Relaxed structures: H4FeO2Br2

In H4FeO2Br2, one Fe atom in 5 was replaced by Cr or Au. All runs used one cell of 45 atoms, in which the atoms and the lattice relaxed.

H4FeO2Br2 (C2/m), spin-polarized, relaxed in r2SCAN:
{"group": "C2/m", "cell": {"a": 7.652, "b": 8.921, "c": 3.795, "beta": 98.25}, "sites": [["Br", "4i", 0.2441, 0, 0.5703], ["Fe", "2a", 0, 0, 0], ["H", "8j", 0.0813, 0.2962, 0.1512], ["O", "4g", 0, 0.2316, 0]]}

H4FeO2Br2 (C2/m), spin-polarized, relaxed in r2SCAN+rVV10:
{"group": "C2/m", "cell": {"a": 7.492, "b": 8.792, "c": 3.755, "beta": 96.48}, "sites": [["Br", "4i", 0.2482, 0, 0.5547], ["Fe", "2a", 0, 0, 0], ["H", "8j", 0.0803, 0.2994, 0.1539], ["O", "4g", 0, 0.234, 0]]}

Cr substituting for Fe in H4FeO2Br2 (C2/m), 1 in 5, spin-polarized, relaxed in r2SCAN (doubtful: the run may have ended in a false, metastable or unconverged electronic or spin state):
{"group": "C2/m", "cell": {"a": 15.833, "b": 8.742, "c": 9.27, "beta": 94.55}, "sites": [["Br", "4i", 0.041, 0, 0.7134], ["Br", "4i", 0.0644, 0.5, 0.6908], ["Br", "4i", 0.1333, 0.5, 0.1332], ["Br", "4i", 0.1645, 0, 0.0782], ["Br", "4i", 0.2426, 0, 0.5171], ["Cr", "2a", 0, 0, 0], ["Fe", "4i", 0.0896, 0.5, 0.4196], ["Fe", "4i", 0.2039, 0, 0.7933], ["H", "8j", 0.0458, 0.297, 0.0405], ["H", "8j", 0.0494, 0.1969, 0.3758], ["H", "8j", 0.1439, 0.2035, 0.4415], ["H", "8j", 0.1558, 0.2968, 0.7632], ["H", "8j", 0.2496, 0.299, 0.8339], ["O", "4g", 0, 0.2315, 0], ["O", "8j", 0.0942, 0.2656, 0.4142], ["O", "8j", 0.2028, 0.2322, 0.7999]]}

Cr substituting for Fe in H4FeO2Br2 (C2/m), 1 in 5, spin-polarized, relaxed in PBEsol:
{"group": "C2/m", "cell": {"a": 15.423, "b": 8.571, "c": 9.323, "beta": 94.48}, "sites": [["Br", "4i", 0.0375, 0, 0.7241], ["Br", "4i", 0.0679, 0.5, 0.6916], ["Br", "4i", 0.1303, 0.5, 0.1381], ["Br", "4i", 0.1645, 0, 0.0727], ["Br", "4i", 0.2399, 0, 0.5217], ["Cr", "2a", 0, 0, 0], ["Fe", "4i", 0.087, 0.5, 0.4232], ["Fe", "4i", 0.2043, 0, 0.7912], ["H", "8j", 0.0466, 0.3007, 0.0449], ["H", "8j", 0.0479, 0.1938, 0.3733], ["H", "8j", 0.145, 0.2, 0.4466], ["H", "8j", 0.1561, 0.3027, 0.762], ["H", "8j", 0.2477, 0.1989, 0.1604], ["O", "4g", 0, 0.2324, 0], ["O", "8j", 0.0933, 0.2646, 0.4174], ["O", "8j", 0.2037, 0.2336, 0.8014]]}

Cr substituting for Fe in H4FeO2Br2 (C2/m), 1 in 5, spin-polarized, relaxed in r2SCAN+rVV10 (doubtful: the run may have ended in a false, metastable or unconverged electronic or spin state):
{"group": "C2/m", "cell": {"a": 15.893, "b": 8.63, "c": 8.936, "beta": 93.81}, "sites": [["Br", "4i", 0.0427, 0, 0.7098], ["Br", "4i", 0.062, 0.5, 0.6999], ["Br", "4i", 0.1359, 0.5, 0.1258], ["Br", "4i", 0.1623, 0, 0.0878], ["Br", "4i", 0.2446, 0, 0.5112], ["Cr", "2a", 0, 0, 0], ["Fe", "4i", 0.0888, 0.5, 0.4207], ["Fe", "4i", 0.2038, 0, 0.795], ["H", "8j", 0.0461, 0.2999, 0.0393], ["H", "8j", 0.0499, 0.1934, 0.3765], ["H", "8j", 0.1448, 0.2012, 0.439], ["H", "8j", 0.1547, 0.2995, 0.7665], ["H", "8j", 0.249, 0.3023, 0.8337], ["O", "4g", 0, 0.2335, 0], ["O", "8j", 0.0947, 0.2635, 0.4137], ["O", "8j", 0.202, 0.2343, 0.8016]]}
